Relaxed structures: P63/mmc Ru(10-10) on R-3m CuAlO2(01-12)

6 cells of Ru(10-10) on 4 of CuAlO2(01-12), with [0001] along [4-1-3-1]; the film is strained by +1.4% and −4.9% in the plane and +1.4% along its normal. The learned potential PET-MAD placed the film on the substrate, for up to three pairs of terminations. DFT then relaxed up to 6 Å on each side of the interface, with the rest of the substrate held and the rest of the film rigid, and the same atoms of each slab alone.

The interface (Al32Cu32O64Ru60), relaxed in r2SCAN+rVV10:
188
Lattice="5.6686 5.8806 0 -5.6686 5.8806 0 0 0 43.2" pbc="T T F"
O -1.418 2.818 6.819
O 1.416 2.818 6.819
O -1.418 8.699 6.819
O 1.416 8.699 6.819
Cu -4.251 6.912 7.308
Cu -1.417 6.912 7.308
Cu 1.417 6.912 7.308
Cu 4.252 6.912 7.308
Al -2.835 3.791 7.384
Al -0.001 3.791 7.384
Al 2.834 3.791 7.384
Al -0.001 9.671 7.384
O -4.252 5.087 7.729
O -1.418 5.087 7.729
O 1.416 5.087 7.729
O 4.251 5.087 7.729
O -2.835 3.541 9.217
O -0.001 3.541 9.217
O 2.833 3.541 9.217
O -0.001 9.421 9.217
Cu 0.001 1.752 9.689
Al -4.253 4.711 9.659
Al -1.418 4.711 9.659
Al 1.416 4.711 9.659
Al 4.25 4.711 9.659
Cu -2.833 7.633 9.689
Cu 0.001 7.633 9.689
Cu 2.835 7.633 9.689
O -2.835 5.853 10.166
O 0 5.853 10.166
O 2.834 5.853 10.166
O 0 11.734 10.166
O -1.417 4.255 11.515
O 1.417 4.255 11.515
O -1.417 10.135 11.515
O 1.417 10.135 11.515
Cu -1.417 2.466 12.024
Cu 1.417 2.466 12.024
Al -2.834 5.406 12.024
Al 0 5.406 12.024
Al 2.834 5.406 12.024
Cu -1.417 8.346 12.024
Cu 1.417 8.346 12.024
Al 0 11.286 12.024
O -4.252 6.558 12.543
O -1.417 6.558 12.543
O 1.417 6.558 12.543
O 4.252 6.558 12.543
O -2.834 4.937 13.864
O 0 4.937 13.864
O 2.834 4.937 13.864
O 0 10.818 13.864
Cu -2.834 3.149 14.382
Cu 0 3.148 14.382
Cu 2.834 3.148 14.382
Al -4.252 6.089 14.382
Al -1.417 6.089 14.382
Al 1.417 6.089 14.382
Al 4.252 6.089 14.382
Cu 0 9.029 14.382
O 0 1.36 14.9
O -2.834 7.241 14.9
O 0 7.241 14.9
O 2.834 7.241 14.9
O -4.252 5.62 16.221
O -1.417 5.62 16.221
O 1.417 5.62 16.221
O 4.252 5.62 16.221
Al 0 0.891 16.74
Cu -1.417 3.832 16.74
Cu 1.417 3.832 16.74
Al -2.834 6.772 16.74
Al 0 6.772 16.74
Al 2.834 6.772 16.74
Cu -1.417 9.712 16.74
Cu 1.417 9.712 16.74
O -1.417 2.043 17.258
O 1.417 2.043 17.258
O -1.417 7.924 17.258
O 1.417 7.924 17.258
O 0 0.422 18.579
O -2.834 6.303 18.579
O 0 6.303 18.579
O 2.834 6.303 18.579
Al -1.417 1.574 19.097
Al 1.417 1.574 19.097
Cu -2.834 4.515 19.097
Cu 0 4.515 19.097
Cu 2.834 4.515 19.097
Al -1.417 7.455 19.097
Al 1.417 7.455 19.097
Cu 0 10.395 19.097
O -0.005 2.729 19.612
O -2.835 8.605 19.611
O -0.004 8.607 19.6
O 2.84 8.606 19.617
O -4.261 6.999 20.948
O -1.414 6.989 20.944
O 1.413 6.995 20.947
O 4.256 6.998 20.959
Cu -4.273 5.209 21.38
Cu -1.399 5.205 21.423
Cu 1.397 5.21 21.39
Cu 4.266 5.205 21.404
Al -0.01 8.155 21.436
Al -0.008 2.289 21.46
Al -2.834 8.128 21.466
Al 2.842 8.131 21.481
O 1.421 3.445 21.918
O -1.427 9.315 21.929
O 1.414 9.314 21.887
O -1.42 3.443 21.979
O 0.012 1.88 23.337
O -2.843 7.725 23.312
O 2.811 7.743 23.347
O -0.001 7.756 23.318
Al 1.432 3.077 23.737
Al 1.408 8.966 23.698
Cu -0.008 0.069 23.775
Al -1.424 8.946 23.788
Al -1.434 3.093 23.859
Cu -0.019 6 23.891
O 0.003 10.047 24.21
O 2.831 4.119 24.329
O -2.914 4.197 24.259
O 0.059 4.194 24.294
Cu -2.873 6.213 24.656
Cu 2.933 6.245 24.742
Ru -0.005 0.252 26.316
Ru 2.84 3.172 26.281
Ru -3.697 4.12 26.268
Ru 0.905 5.085 26.26
Ru -0.96 7.104 26.294
Ru -1.879 2.129 26.403
Ru 0.49 2.645 27.122
Ru -1.405 4.626 27.128
Ru 3.301 5.581 27.136
Ru -3.297 6.599 27.127
Ru 1.4 7.56 27.077
Ru -0.445 9.531 27.095
Ru -0.936 1.17 28.644
Ru -2.85 3.156 28.636
Ru 1.894 4.13 28.649
Ru -4.706 5.1 28.628
Ru 0.023 6.088 28.626
Ru -1.882 8.055 28.616
Ru 1.428 1.682 29.433
Ru -0.476 3.638 29.424
Ru 4.273 4.602 29.424
Ru -2.351 5.611 29.422
Ru 2.369 6.572 29.439
Ru 0.475 8.534 29.415
Ru 0.002 0.209 31.001
Ru -1.884 2.171 31.011
Ru 2.842 3.15 30.997
Ru -3.772 4.127 30.991
Ru 0.948 5.104 31
Ru -0.934 7.066 31.003
Ru 0.478 2.659 31.807
Ru -1.411 4.619 31.807
Ru 3.313 5.599 31.807
Ru -3.301 6.579 31.807
Ru 1.423 7.559 31.807
Ru -0.466 9.52 31.807
Ru -0.936 1.186 33.387
Ru -2.826 3.146 33.387
Ru 1.898 4.126 33.387
Ru -4.716 5.106 33.387
Ru 0.008 6.086 33.387
Ru -1.881 8.046 33.387
Ru 1.426 1.675 34.175
Ru -0.464 3.635 34.175
Ru 4.26 4.615 34.175
Ru -2.353 5.595 34.175
Ru 2.371 6.575 34.175
Ru 0.481 8.536 34.175
Ru 0.008 0.206 35.714
Ru -1.882 2.166 35.714
Ru 2.842 3.146 35.714
Ru -3.772 4.127 35.714
Ru 0.952 5.107 35.714
Ru -0.937 7.067 35.714
Ru 0.481 2.654 36.429
Ru -1.409 4.614 36.429
Ru 3.315 5.594 36.429
Ru -3.298 6.574 36.429
Ru 1.425 7.554 36.429
Ru -0.464 9.515 36.429

The strained slab of P63/mmc Ru(10-10) alone (Ru60), relaxed in r2SCAN+rVV10:
60
Lattice="5.6686 5.8806 0 -5.6686 5.8806 0 0 0 23.04" pbc="T T F"
Ru -0.004 0.205 6.436
Ru -1.894 2.165 6.436
Ru 2.83 3.145 6.436
Ru -3.783 4.125 6.436
Ru 0.941 5.105 6.436
Ru -0.949 7.065 6.436
Ru 0.468 2.655 7.202
Ru -1.421 4.615 7.202
Ru 3.303 5.596 7.202
Ru -3.311 6.576 7.202
Ru 1.413 7.556 7.202
Ru -0.476 9.516 7.202
Ru -0.949 1.185 8.731
Ru -2.838 3.145 8.731
Ru 1.886 4.125 8.731
Ru -4.728 5.105 8.731
Ru -0.004 6.085 8.731
Ru -1.893 8.046 8.731
Ru 1.413 1.675 9.541
Ru -0.476 3.635 9.541
Ru 4.247 4.615 9.541
Ru -2.366 5.595 9.541
Ru 2.358 6.575 9.541
Ru 0.468 8.536 9.541
Ru -0.004 0.205 11.103
Ru -1.894 2.165 11.103
Ru 2.83 3.145 11.103
Ru -3.783 4.125 11.103
Ru 0.94 5.106 11.103
Ru -0.949 7.066 11.103
Ru 0.468 2.656 11.913
Ru -1.422 4.616 11.913
Ru 3.302 5.596 11.913
Ru -3.311 6.576 11.913
Ru 1.412 7.557 11.913
Ru -0.477 9.517 11.913
Ru -0.947 1.183 13.493
Ru -2.837 3.143 13.493
Ru 1.887 4.123 13.493
Ru -4.726 5.103 13.493
Ru -0.002 6.083 13.493
Ru -1.892 8.044 13.493
Ru 1.415 1.672 14.281
Ru -0.474 3.632 14.281
Ru 4.249 4.612 14.281
Ru -2.364 5.593 14.281
Ru 2.36 6.573 14.281
Ru 0.47 8.533 14.281
Ru -0.003 0.203 15.82
Ru -1.893 2.163 15.82
Ru 2.831 3.143 15.82
Ru -3.782 4.124 15.82
Ru 0.942 5.104 15.82
Ru -0.948 7.064 15.82
Ru 0.47 2.651 16.535
Ru -1.42 4.611 16.535
Ru 3.304 5.591 16.535
Ru -3.309 6.571 16.535
Ru 1.415 7.551 16.535
Ru -0.475 9.512 16.535
